Relaxed crystal structures

SrMnO3 (C2221), relaxed in r2SCAN+U:
{"group": "C222_1", "cell": {"a": 5.452, "b": 9.434, "c": 9.085}, "sites": [["Sr", "4a", 0.0166, 0, 0], ["Sr", "4b", 0, 0.3359, 0.25], ["Mn", "8c", 0.9844, 0.3329, 0.613], ["O", "4a", 0.5343, 0, 0], ["O", "8c", 0.2153, 0.2498, 0.4867], ["O", "4b", 0, 0.8193, 0.25], ["O", "8c", 0.227, 0.4086, 0.7383]]}

SrMnO3 (C2221), relaxed in PBEsol:
{"group": "C222_1", "cell": {"a": 5.401, "b": 9.346, "c": 8.975}, "sites": [["Sr", "4a", 0.0151, 0, 0], ["Sr", "4b", 0, 0.3354, 0.25], ["Mn", "8c", 0.9854, 0.333, 0.6132], ["O", "4a", 0.53, 0, 0], ["O", "8c", 0.2201, 0.2499, 0.4888], ["O", "4b", 0, 0.8208, 0.25], ["O", "8c", 0.2297, 0.4096, 0.7395]]}

SrMn4O5 (P-1), relaxed in r2SCAN+U:
{"group": "P-1", "cell": {"a": 5.636, "b": 6.54, "c": 7.225, "alpha": 103.54, "beta": 105.23, "gamma": 73.42}, "sites": [["Sr", "2i", 0.8959, 0.8475, 0.7954], ["Mn", "2i", 0.307, 0.4496, 0.6063], ["Mn", "2i", 0.4892, 0.2563, -0.0058], ["Mn", "2i", 0.1117, 0.6435, 0.2067], ["Mn", "2i", 0.7007, 0.0541, 0.3996], ["O", "2i", 0.2126, 0.5431, 0.9191], ["O", "2i", 0.5852, 0.1636, 0.6843], ["O", "2i", 0.006, 0.7351, 0.4784], ["O", "2i", 0.7726, 0.9495, 0.1145], ["O", "2i", 0.4241, 0.3579, 0.3031]]}

SrMnGeO5 (C2/c), relaxed in r2SCAN+U:
{"group": "C2/c", "cell": {"a": 6.688, "b": 8.948, "c": 7.045, "beta": 113.54}, "sites": [["Sr", "4e", 0, 0.168, 0.25], ["Mn", "4b", 0, 0.5, 0], ["Ge", "4e", 0, 0.1923, 0.75], ["O", "4e", 0, 0.5592, 0.75], ["O", "8f", 0.1971, 0.0703, 0.923], ["O", "8f", 0.4007, 0.1988, 0.4003]]}
